Relaxed surfaces of Cs2NaErCl6 (Fm-3m)

Miller indices refer to the conventional cell with roughly a = 10.5 Å. A slab's termination, or an adsorbate's site, needn't be the most stable one. Unless it was free, the lattice is the bulk crystal's, which may come from another functional.

A (110) slab (12 Cl, 4 Cs, 2 Er and 2 Na atoms), relaxed in r2SCAN+rVV10:
20
Lattice="7.4867 0 0 0 10.5877 0 0 0 23.785" pbc="T T F"
Cl 1.964 0 8.368
Cl 5.523 0 8.368
Er 0 0 9.925
Cl 0 2.634 10.027
Cl 0 7.954 10.027
Na 0 5.294 10.106
Cs 3.743 2.388 10.203
Cs 3.743 8.2 10.203
Cl 2.031 5.294 11.78
Cl 5.456 5.294 11.78
Cl 1.712 0 12.005
Cl 5.774 0 12.005
Cs 0 2.906 13.582
Cs 0 7.682 13.582
Na 3.743 0 13.679
Cl 3.743 2.66 13.758
Cl 3.743 7.927 13.758
Er 3.743 5.294 13.86
Cl 1.779 5.294 15.417
Cl 5.707 5.294 15.417

A (110) slab with CO added as an adsorbate (1 C, 12 Cl, 4 Cs, 2 Er, 2 Na and 1 O atoms), relaxed in r2SCAN+rVV10 with the first 12 atoms held:
22
Lattice="7.4867 0 0 0 10.5877 0 0 0 23.785" pbc="T T F"
Cl 1.964 0 7.118
Cl 5.523 0 7.118
Er 0 0 8.675
Cl 0 2.634 8.777
Cl 0 7.954 8.777
Na 0 5.294 8.856
Cs 3.743 2.388 8.953
Cs 3.743 8.2 8.953
Cl 2.031 5.294 10.53
Cl 5.456 5.294 10.53
Cl 1.712 0 10.755
Cl 5.774 0 10.755
Cs 0.001 2.903 12.319
Cs 0.001 7.684 12.318
Na 3.744 0 12.456
Cl 3.743 2.671 12.498
Cl 3.743 7.915 12.496
Er 3.744 5.293 12.608
Cl 1.781 5.294 14.173
Cl 5.707 5.295 14.172
C 3.761 10.56 15.117
O 3.77 10.531 16.239

A (110) slab with CO added as an adsorbate (1 C, 12 Cl, 4 Cs, 2 Er, 2 Na and 1 O atoms), relaxed in r2SCAN+rVV10 with the first 12 atoms held:
22
Lattice="7.4867 0 0 0 10.5877 0 0 0 23.785" pbc="T T F"
Cl 1.964 0 7.118
Cl 5.523 0 7.118
Er 0 0 8.675
Cl 0 2.634 8.777
Cl 0 7.954 8.777
Na 0 5.294 8.856
Cs 3.743 2.388 8.953
Cs 3.743 8.2 8.953
Cl 2.031 5.294 10.53
Cl 5.456 5.294 10.53
Cl 1.712 0 10.755
Cl 5.774 0 10.755
Cs 0.001 2.902 12.334
Cs 7.483 7.701 12.336
Na 3.739 10.585 12.428
Cl 3.74 2.659 12.511
Cl 3.757 7.923 12.51
Er 3.748 5.291 12.605
Cl 1.786 5.298 14.172
Cl 5.705 5.292 14.171
C 1.766 8.481 15.304
O 2.482 8.322 16.157
